Relaxed structures from a DFT study of gaseous ZnMe2(SMe2); name: (dimethyl sulfide)dimethylzinc

They can include metastable forms and fragments. An ion may have rearranged or come apart. Learned potentials proposed many of the starting structures.

The neutral form of ZnMe2(SMe2) (4 C, 12 H, 1 S and 1 Zn atoms, singlet), relaxed in ωB97X-D3(BJ):
18
pbc="F F F"
Zn -0.782 0.17 -1.234
C 0.358 1.532 -2.077
H 1.428 1.269 -2.005
H 0.132 1.667 -3.148
H 0.235 2.516 -1.59
C -2.045 -1.311 -0.953
H -2.785 -1.065 -0.171
H -1.528 -2.232 -0.63
H -2.608 -1.564 -1.867
C 1.676 0.92 1.124
S -0.076 0.579 1.32
C -0.018 -1.114 1.912
H 1.763 1.926 0.694
H 2.188 0.894 2.097
H 2.139 0.201 0.433
H -1.056 -1.459 2.006
H 0.473 -1.166 2.894
H 0.504 -1.762 1.194

The cation of ZnMe2(SMe2) (4 C, 12 H, 1 S and 1 Zn atoms, charge +1, doublet), relaxed in ωB97X-D3(BJ):
18
pbc="F F F"
Zn -0.291 0.455 -0.798
C 0.264 1.014 -2.582
H 1.202 1.586 -2.508
H 0.418 0.13 -3.218
H -0.521 1.648 -3.021
C -2.103 -0.865 -1.161
H -2.742 -0.463 -0.364
H -1.625 -1.837 -0.989
H -2.381 -0.629 -2.192
C 1.563 1.098 1.799
S -0.085 0.426 1.52
C 0.144 -1.317 1.911
H 1.535 2.16 1.52
H 1.79 1.015 2.87
H 2.317 0.568 1.204
H -0.811 -1.826 1.725
H 0.386 -1.398 2.98
H 0.943 -1.765 1.306

The anion of ZnMe2(SMe2) (4 C, 12 H, 1 S and 1 Zn atoms, charge -1, doublet), relaxed in ωB97X-D3(BJ):
18
pbc="F F F"
Zn -0.182 0.487 -0.683
C 0.935 1.06 -2.277
H 1.916 1.461 -1.958
H 1.127 0.231 -2.986
H 0.434 1.864 -2.851
C -1.606 -0.945 -0.45
H -2.621 -0.5 -0.455
H -1.501 -1.477 0.514
H -1.583 -1.706 -1.254
C 1.858 -1.4 0.192
S 0.127 1.815 1.221
C -0.915 0.944 2.426
H 2.395 -1.276 -0.751
H 1.877 -0.597 0.932
H 1.158 -2.23 0.306
H -1.949 0.837 2.062
H -0.94 1.5 3.378
H -0.531 -0.069 2.634

The neutral form of ZnMe(SMe2) (3 C, 9 H, 1 S and 1 Zn atoms, doublet), relaxed in ωB97X-D3(BJ):
14
pbc="F F F"
Zn -1.898 -0.265 0.507
C -2.2 -0.409 -1.477
H -3.233 -0.718 -1.705
H -1.52 -1.157 -1.92
H -2.014 0.561 -1.971
C 1.151 0.47 2.084
S 0.409 1.056 0.559
C 1.24 0 -0.631
H 0.967 -0.605 2.22
H 2.23 0.677 2.093
H 0.67 1.016 2.907
H 1.042 -1.062 -0.421
H 2.323 0.188 -0.625
H 0.833 0.246 -1.621

The cation of ZnMe(SMe2) (3 C, 9 H, 1 S and 1 Zn atoms, charge +1, singlet), relaxed in ωB97X-D3(BJ):
14
pbc="F F F"
Zn -1.179 0.192 -0.559
C -2.768 -0.563 -1.323
H -3.547 -0.652 -0.551
H -2.553 -1.561 -1.733
H -3.136 0.087 -2.131
C 0.842 0.266 1.96
S 0.726 1.083 0.356
C 2.05 0.293 -0.579
H 0.786 -0.826 1.863
H 1.798 0.561 2.414
H 0.019 0.643 2.583
H 1.948 -0.8 -0.581
H 3.003 0.588 -0.118
H 2.012 0.687 -1.603

The anion of ZnMe(SMe2) (3 C, 9 H, 1 S and 1 Zn atoms, charge -1, singlet), relaxed in ωB97X-D3(BJ):
14
pbc="F F F"
Zn 1.13 -1.93 1.41
C -0.685 -0.913 1.985
H -0.663 0.187 1.836
H -1.569 -1.309 1.441
H -0.858 -1.094 3.067
C 1.237 1.425 -0.593
S 0.259 1.204 -2.087
C -0.654 -0.272 -1.612
H 0.592 1.635 0.272
H 1.913 2.276 -0.762
H 1.832 0.524 -0.38
H -1.288 -0.08 -0.736
H 0.037 -1.095 -1.374
H -1.284 -0.558 -2.467
